Relaxed surfaces of Cs12AuLi5Ta6O24 (Cm)

Miller indices refer to the conventional cell with roughly a = 12.7 Å, b = 18.8 Å, c = 8.4 Å, beta = 90.0°. A slab's termination, or an adsorbate's site, needn't be the most stable one. Unless it was free, the lattice is the bulk crystal's, which may come from another functional.

A (100) slab (2 Au, 24 Cs, 10 Li, 48 O and 12 Ta atoms), relaxed in r2SCAN with the first 45 atoms held:
96
Lattice="8.4632 0 0 0 18.8434 0 0 0 27.7391" pbc="T T F"
Li 0.662 9.422 11.369
Ta 7.298 6.269 11.494
Ta 7.298 12.574 11.494
Ta 7.276 0 11.572
Li 0.592 3.094 11.626
Li 0.592 15.749 11.626
O 8.258 7.809 11.913
O 8.258 11.035 11.913
O 2.569 3.128 12.004
O 8.204 4.729 11.997
O 2.722 9.422 11.956
O 8.204 14.114 11.997
O 2.569 15.715 12.004
O 8.196 1.524 12.12
O 8.196 17.319 12.12
O 5.643 6.331 12.31
O 5.643 12.513 12.31
O 5.661 0 12.476
Cs 2.6 6.319 12.67
Cs 2.6 12.524 12.67
Cs 2.557 0 12.773
Cs 5.673 9.422 13.074
Cs 5.552 3.068 13.196
Cs 5.552 15.775 13.196
Cs 0.933 9.422 14.544
Cs 1.182 3.086 14.797
Cs 1.182 15.757 14.797
Cs 6.668 0 15.372
Cs 6.755 6.276 15.379
Cs 6.755 12.567 15.379
O 1.238 0 15.744
O 1.242 6.323 15.672
O 1.242 12.52 15.672
O 3.872 1.504 15.967
O 6.686 3.192 16.044
O 4.109 7.433 16.002
O 4.109 11.411 16.002
O 6.686 15.651 16.044
O 3.872 17.339 15.967
Au 4.046 9.422 16.064
O 6.934 9.422 16.076
O 3.557 4.511 16.208
O 3.557 14.332 16.208
Li 4.693 3.071 16.531
Li 4.693 15.772 16.531
Cs 1.115 0 8.339
Cs 1.444 6.38 8.623
Cs 1.444 12.463 8.623
Cs 6.866 3.147 9.114
Cs 6.727 9.422 9.07
Cs 6.866 15.696 9.114
O 1.345 3.055 9.37
O 1.351 9.422 9.408
O 1.345 15.789 9.37
O 4.007 7.914 9.632
O 4.007 10.929 9.632
Au 4.254 0 9.66
O 7.154 0 9.719
O 4.271 1.989 9.657
O 6.899 6.235 9.678
O 6.899 12.609 9.678
O 4.271 16.854 9.657
O 3.666 4.91 9.856
O 3.666 13.934 9.856
Li 4.894 6.324 10.004
Li 4.894 12.52 10.004
Ta 3.065 9.422 10.136
Ta 2.973 3.245 10.204
Ta 2.973 15.599 10.204
Ta 2.926 0 16.497
Ta 2.827 6.162 16.57
Ta 2.827 12.682 16.57
Ta 7.083 3.148 17.859
Ta 7.069 9.422 17.93
Ta 7.083 15.695 17.859
Li 0.538 0 17.983
O 2.593 0 18.325
O 8.049 1.616 18.267
Li 0.47 6.31 18.288
Li 0.47 12.534 18.288
O 8.049 17.227 18.267
O 7.977 4.695 18.365
O 2.441 6.295 18.376
O 2.441 12.548 18.376
O 7.977 14.149 18.365
O 7.991 7.897 18.466
O 7.991 10.946 18.466
O 5.395 3.066 18.611
O 5.395 15.777 18.611
O 5.428 9.422 18.791
Cs 2.357 3.095 18.924
Cs 2.357 15.749 18.924
Cs 2.273 9.422 19.122
Cs 5.609 0 19.38
Cs 5.529 6.36 19.389
Cs 5.529 12.483 19.389

A (010) slab (2 Au, 24 Cs, 10 Li, 48 O and 12 Ta atoms), relaxed in r2SCAN with the first 60 atoms held:
96
Lattice="8.4632 0 0 0.3413 12.7071 0 0 0 35.623" pbc="T T F"
Cs 2.557 1.243 13.101
O 5.661 1.541 13.101
Ta 7.276 2.444 13.101
Au 4.217 4.306 13.101
O 7.105 4.294 13.101
Cs 1.103 5.826 13.101
Cs 5.844 7.295 13.101
O 2.893 8.413 13.101
Li 0.833 9.001 13.101
Ta 3.272 10.23 13.101
O 1.579 10.98 13.101
Cs 7.009 11.352 13.101
O 8.196 1.896 14.625
O 4.214 10.756 14.605
O 8.429 8.457 14.714
O 4.28 4.368 15.09
Cs 5.552 0.821 16.169
O 2.569 2.012 16.229
Li 0.592 2.391 16.195
O 1.412 4.698 16.199
Cs 6.926 4.991 16.246
Cs 2.77 7.7 16.203
O 5.814 8.059 16.192
Li 5.035 10.193 16.172
Cs 1.524 11.927 16.187
Ta 7.468 8.876 16.253
O 7.027 10.679 16.293
Ta 3.005 3.805 16.363
O 3.898 10.515 17.612
O 8.204 2.019 17.83
O 8.375 8.373 17.793
O 3.727 4.161 18.011
O 6.857 4.326 19.33
Ta 3.176 10.159 19.26
Cs 2.6 1.346 19.42
O 5.643 1.706 19.431
Ta 7.298 2.522 19.37
Cs 1.353 5.573 19.436
O 2.739 8.366 19.394
Li 0.762 8.744 19.428
O 1.583 11.051 19.424
Cs 7.096 11.344 19.377
Li 4.864 3.839 19.451
Cs 5.723 7.174 19.454
O 4.45 10.722 20.533
O 8.258 2.103 20.909
O 4.043 4.403 21.018
O 8.367 8.25 20.998
Cs 5.673 0.942 22.522
O 2.722 2.06 22.522
Li 0.662 2.647 22.522
Ta 3.102 3.876 22.522
O 1.409 4.626 22.522
Cs 6.838 4.998 22.522
Cs 2.728 7.597 22.522
O 5.832 7.894 22.522
Ta 7.447 8.798 22.522
O 7.275 10.648 22.522
Au 4.387 10.659 22.522
Cs 1.274 12.18 22.522
O 3.975 4.127 8.298
O 0.297 8.658 8.69
Cs 6.641 5.326 9.275
Ta 3.112 3.794 9.845
Cs 2.692 7.498 9.761
O 5.873 8.227 9.935
Ta 7.582 8.995 10.033
Cs 5.46 0.823 10.141
O 2.625 2.01 10.131
O 1.438 4.586 10.059
Cs 1.456 12.005 10.081
O 7.072 10.796 10.17
Li 5.241 10.045 10.31
Li 0.813 2.799 10.503
O 4.361 4.434 11.12
O 4.113 10.783 11.519
O 8.167 1.85 11.554
O 8.365 8.437 11.619
O 8.194 2.084 24.004
O 3.942 4.429 24.104
O 8.337 8.204 24.069
O 4.532 10.787 24.503
Li 0.983 9.153 25.12
Li 5.07 3.691 25.313
O 6.902 4.443 25.453
Cs 1.286 5.651 25.542
Cs 5.631 7.177 25.482
O 2.796 8.364 25.492
Ta 7.411 2.642 25.59
O 1.609 10.94 25.564
O 5.702 1.874 25.688
Ta 3.283 10.147 25.778
Cs 2.521 1.145 25.862
Cs 6.811 11.679 26.348
O 0.127 2.305 26.933
O 4.145 10.48 27.325

A (100) slab (2 Au, 24 Cs, 10 Li, 48 O and 12 Ta atoms), relaxed in r2SCAN with the first 33 atoms held:
96
Lattice="8.4632 0 0 0 18.8434 0 0 0 28.8338" pbc="T T F"
O 5.643 6.331 12.057
O 5.643 12.513 12.057
O 5.661 0 12.222
Cs 2.6 6.319 12.417
Cs 2.6 12.524 12.417
Cs 2.557 0 12.52
Cs 5.673 9.422 12.821
Cs 5.552 3.068 12.942
Cs 5.552 15.775 12.942
Cs 0.933 9.422 14.29
Cs 1.182 3.086 14.544
Cs 1.182 15.757 14.544
Cs 6.668 0 15.118
Cs 6.755 6.276 15.126
Cs 6.755 12.567 15.126
O 1.242 6.323 15.419
O 1.242 12.52 15.419
O 1.238 0 15.49
O 3.872 1.504 15.714
O 4.109 7.433 15.748
O 4.109 11.411 15.748
O 3.872 17.339 15.714
O 6.686 3.192 15.791
Au 4.046 9.422 15.811
O 6.934 9.422 15.822
O 6.686 15.651 15.791
O 3.557 4.511 15.955
O 3.557 14.332 15.955
Ta 2.931 0 16.241
Li 4.693 3.071 16.278
Ta 2.835 6.159 16.311
Ta 2.835 12.684 16.311
Li 4.693 15.772 16.278
Cs 1.436 6.316 8.37
Cs 1.436 12.527 8.37
Cs 6.879 2.674 8.605
Cs 6.879 16.17 8.605
Cs 6.738 9.422 8.85
Au 3.957 0 9.242
O 4.014 1.986 9.249
O 1.361 9.422 9.201
O 4.014 16.857 9.249
O 1.167 3.402 9.429
O 1.167 15.441 9.429
O 6.999 6.171 9.516
O 4.043 7.92 9.496
O 4.043 10.923 9.496
O 6.999 12.673 9.516
O 7.252 0 9.648
O 3.671 4.924 9.776
O 3.671 13.919 9.776
Li 4.938 6.297 9.85
Ta 3.066 9.422 9.947
Li 4.938 12.546 9.85
Ta 2.894 3.282 10.04
Ta 2.894 15.561 10.04
Li 0.636 9.422 11.166
Ta 7.331 6.247 11.334
Ta 7.331 12.596 11.334
Li 0.505 3.143 11.379
Li 0.505 15.7 11.379
Ta 7.351 0 11.472
O 8.235 7.827 11.764
O 2.67 9.422 11.764
O 8.235 11.016 11.764
O 2.634 3.051 11.863
O 2.634 15.793 11.863
O 8.212 4.766 12.046
O 8.212 14.078 12.046
O 8.196 1.551 12.112
O 8.196 17.292 12.112
Li 0.34 0 17.196
Ta 7.094 3.125 17.59
Ta 7.094 15.719 17.59
Ta 7.087 9.422 17.664
Li 0.468 6.309 17.943
Li 0.468 12.534 17.943
O 8.053 1.559 18.032
O 8.053 17.285 18.032
O 2.602 0 18.097
O 8 4.648 18.122
O 2.445 6.259 18.129
O 2.445 12.584 18.129
O 8 14.195 18.122
O 8.005 7.89 18.201
O 8.005 10.953 18.201
O 5.417 3.032 18.365
O 5.417 15.811 18.365
Cs 2.414 3.276 18.529
Cs 2.414 15.567 18.529
O 5.461 9.422 18.562
Cs 2.275 9.422 18.811
Cs 5.434 0 18.957
Cs 5.536 6.42 19.072
Cs 5.536 12.423 19.072
Cs 0.722 0 20.134

A (401) slab (4 Au, 48 Cs, 20 Li, 96 O and 24 Ta atoms), relaxed in r2SCAN with the first 91 atoms held:
192
Lattice="18.8434 0 0 9.4217 18.2394 0 0 0 30.201" pbc="T T F"
O 9.422 3.269 12.459
O 9.422 10.865 12.543
Cs 6.319 2.906 13.085
Cs 12.524 2.906 13.085
Cs 18.843 2.83 13.167
Ta 6.269 7.719 13.619
Ta 12.574 7.719 13.619
Ta 18.843 7.672 13.685
O 7.917 13.257 13.671
O 10.926 13.257 13.671
O 6.331 5.884 13.808
O 12.513 5.884 13.808
Ta 9.422 12.191 13.836
O 13.933 12.877 13.787
O 23.754 12.877 13.787
Au 18.843 13.386 13.822
O 16.854 13.467 13.785
O 20.832 13.467 13.785
Ta 15.581 12.076 13.869
Ta 22.106 12.076 13.869
O 18.843 5.843 13.969
Li 9.422 9.476 14.139
Cs 9.422 16.084 14.086
Cs 15.698 16.164 14.123
Cs 21.989 16.164 14.123
Cs 9.422 0.691 14.26
O 7.809 8.474 14.347
O 11.035 8.474 14.347
O 4.729 8.394 14.406
O 14.114 8.394 14.406
Li 15.749 9.321 14.354
Li 21.938 9.321 14.354
Cs 9.422 5.646 14.535
O 17.319 8.344 14.519
O 20.368 8.344 14.519
Li 12.493 13.83 14.485
Li 25.194 13.83 14.485
Cs 3.086 0.836 14.585
Cs 15.757 0.836 14.585
Cs 3.068 5.491 14.606
Cs 15.775 5.491 14.606
O 12.614 15.867 14.723
O 25.073 15.867 14.723
O 18.843 16.089 14.839
O 6.323 0.587 15.426
O 12.52 0.587 15.426
O 15.715 11.042 15.398
O 21.971 11.042 15.398
O 9.422 11.202 15.407
O 18.843 0.559 15.492
Cs 6.319 10.839 16.033
Cs 12.524 10.839 16.033
Cs 18.843 10.763 16.115
O 17.339 2.95 16.619
O 20.348 2.95 16.619
Ta 18.843 15.605 16.633
Ta 12.574 15.652 16.567
Ta 25.113 15.652 16.567
O 4.511 2.57 16.735
O 14.332 2.57 16.735
O 7.433 3.16 16.733
O 11.411 3.16 16.733
Ta 6.159 1.769 16.817
Ta 12.684 1.769 16.817
Ta 18.843 1.884 16.785
Au 9.422 3.079 16.77
O 12.513 13.817 16.756
O 25.174 13.817 16.756
O 18.843 13.776 16.917
Cs 18.843 5.778 17.034
Cs 6.276 5.857 17.072
Cs 12.567 5.857 17.072
Li 9.422 17.409 17.087
Cs 9.422 8.624 17.208
O 11.035 16.407 17.295
O 26.652 16.407 17.295
Li 15.749 17.254 17.303
Li 21.938 17.254 17.303
Li 3.071 3.523 17.433
Li 15.772 3.523 17.433
O 14.114 16.327 17.355
O 23.573 16.327 17.355
Cs 15.757 8.769 17.533
Cs 21.93 8.769 17.533
Cs 9.422 13.579 17.483
O 17.319 16.277 17.467
O 20.368 16.277 17.467
Cs 15.775 13.424 17.554
Cs 21.912 13.424 17.554
O 3.192 5.561 17.671
O 15.651 5.561 17.671
Cs 9.422 0.302 8.442
Cs 3.199 0.266 8.516
Cs 15.644 0.266 8.516
Cs 18.843 2.992 8.472
O 6.289 0.249 8.838
O 12.555 0.249 8.838
Cs 6.376 3.318 8.833
Cs 12.467 3.318 8.833
O 18.843 0.153 8.871
O 3.04 2.974 9.416
O 15.803 2.974 9.416
O 9.422 2.923 9.576
Ta 15.705 18.074 10.645
Ta 21.982 18.074 10.645
Ta 9.422 17.932 10.672
Ta 3.218 4.156 10.819
Ta 15.626 4.156 10.819
O 4.892 4.908 10.803
O 13.952 4.908 10.803
O 7.916 5.308 10.75
O 10.927 5.308 10.75
Au 18.843 5.548 10.763
O 16.855 5.583 10.757
O 20.832 5.583 10.757
Ta 9.422 4.249 10.881
O 9.422 16.122 10.934
O 15.711 16.268 10.955
O 21.976 16.268 10.955
Cs 9.422 8.059 11.153
Cs 15.686 8.188 11.232
Cs 22.001 8.188 11.232
Li 9.422 1.57 11.321
O 4.722 0.542 11.395
O 14.121 0.542 11.395
O 7.836 0.558 11.404
O 11.007 0.558 11.404
Li 6.313 5.998 11.384
Li 12.531 5.998 11.384
O 1.554 0.367 11.467
O 17.289 0.367 11.467
Li 3.083 1.405 11.492
Li 15.761 1.405 11.492
Cs 18.843 10.959 11.45
Cs 18.843 16.013 11.714
O 6.233 7.982 11.78
O 12.61 7.982 11.78
Cs 12.562 15.827 11.761
Cs 25.125 15.827 11.761
O 18.843 8.204 11.906
Cs 6.386 11.179 11.852
Cs 12.458 11.179 11.852
O 3.034 3.14 12.354
O 15.809 3.14 12.354
O 15.747 10.84 12.516
O 21.94 10.84 12.516
O 9.422 5.718 17.743
O 6.318 8.746 18.3
O 12.526 8.746 18.3
O 6.293 0.775 18.359
O 12.55 0.775 18.359
O 18.843 0.96 18.381
O 18.843 8.521 18.378
Cs 3.09 0.401 18.906
Cs 15.753 0.401 18.906
Cs 9.422 0.222 19.061
Ta 9.422 5.053 19.486
Ta 3.138 5.253 19.503
Ta 15.705 5.253 19.503
O 17.303 10.832 19.455
O 20.384 10.832 19.455
O 3.03 3.415 19.589
O 15.813 3.415 19.589
O 9.422 3.214 19.677
Ta 18.843 9.808 19.687
Ta 6.235 9.601 19.922
Ta 12.608 9.601 19.922
O 7.447 11.044 19.946
O 11.397 11.044 19.946
Au 9.422 10.97 19.969
O 17.218 6.036 20.247
O 20.469 6.036 20.247
O 14.351 10.201 20.159
O 23.336 10.201 20.159
Li 15.783 11.161 20.212
Li 21.903 11.161 20.212
O 4.68 5.875 20.33
O 14.163 5.875 20.33
Li 18.843 7.03 20.307
Cs 6.337 3.115 20.408
Cs 12.507 3.115 20.408
Cs 18.843 3.294 20.422
O 7.902 5.671 20.357
O 10.942 5.671 20.357
Li 6.36 6.634 20.611
Li 12.483 6.634 20.611
O 6.56 8.371 21.249
O 12.284 8.371 21.249
O 18.843 8.801 21.24
Cs 15.705 8.105 21.894
Cs 21.982 8.105 21.894
Cs 9.422 7.848 22.01

A (001) slab (2 Au, 24 Cs, 10 Li, 48 O and 12 Ta atoms), relaxed in r2SCAN with the first 41 atoms held:
96
Lattice="11.3651 0 0 -4.2561 10.538 0 0 0 32.5309" pbc="T T F"
O 7.03 4.881 12.407
O 1.893 8.346 12.407
O 7.608 0.024 13.636
O -2.827 7.064 13.636
Cs 6.376 9.451 13.645
Cs 5.335 2.361 13.684
Cs 0.191 5.83 13.684
O 2.362 3.501 13.788
Ta 7.641 5.493 14.024
Ta 2.232 9.142 14.024
Ta 1.341 1.988 14.118
O 8.798 4.26 14.736
O 0.656 9.753 14.736
O 2.28 0.689 15.045
O -0.215 2.372 15.045
Au 4.639 6.876 15.221
O 6.251 5.71 15.283
O 2.954 7.935 15.283
Li 3.881 0.262 15.881
Li -1.211 3.697 15.881
Cs 8.279 0.912 16.65
O 5.079 2.001 16.717
O -0.047 5.458 16.717
Cs -2.255 8.018 16.65
O 6.163 9.135 16.74
Cs 2.943 4.362 16.768
Cs 0.658 0.975 17.823
O 9.752 3.317 17.86
Cs 6.822 4.489 17.911
Cs 1.607 8.007 17.911
O -0.576 10.284 17.86
O 4.602 6.821 18.109
Ta 4.648 1.254 18.349
Ta -0.578 4.779 18.349
Ta 5.633 8.35 18.33
O 6.193 0.789 19.269
O 3.592 2.44 19.321
O 0.918 4.245 19.321
O -1.588 6.037 19.269
O 7.189 7.932 19.264
O 4.662 9.637 19.264
Cs 3.156 4.678 8.336
O 6.357 9.424 8.313
Cs 8.362 1.19 8.416
O 5.381 2.452 8.401
O 0.259 5.908 8.401
Cs -2.028 8.199 8.416
O 4.728 7.009 9.347
O 3.763 0.003 9.372
O -1.406 3.49 9.372
Cs 0.824 1.222 9.511
Cs 7.042 4.77 9.514
Cs 1.786 8.316 9.514
Ta 4.77 1.495 9.849
Ta -0.4 4.983 9.849
Ta 5.743 8.513 9.783
O 7.255 7.995 10.748
O 4.697 9.721 10.748
O 6.274 0.93 10.799
O -1.488 6.165 10.799
O 3.708 2.654 10.858
O 1.072 4.432 10.858
Li 8.349 6.807 11.675
Li 3.185 10.291 11.675
Li 2.1 3.112 11.753
Cs 3.866 5.731 12.055
O 0.94 1.393 12.405
Cs 9.25 2.398 12.396
Cs -1.24 9.475 12.396
Li 8.158 6.584 20.14
Li 3.05 10.03 20.14
Li 1.938 2.872 20.159
Cs 3.706 5.494 20.586
Cs 9.021 2.14 20.749
Cs -1.393 9.166 20.749
O 0.809 1.2 20.752
O 6.929 4.729 20.885
O 1.79 8.196 20.885
O 2.199 3.259 22.137
O 8.32 6.932 22.091
Cs 6.247 9.261 22.124
O 3.311 10.311 22.091
Cs 5.118 2.16 22.249
Cs 0.086 5.555 22.249
Ta 1.181 1.75 22.476
Ta 7.494 5.344 22.527
Ta 2.148 8.949 22.527
O 8.75 4.157 23.167
O 0.577 9.67 23.167
O 2.11 0.387 23.309
O -0.431 2.102 23.309
O 6.044 5.428 23.723
Au 4.429 6.566 23.736
O 2.77 7.637 23.723
Li 9.607 2.925 24.071
Li -0.886 10.004 24.071
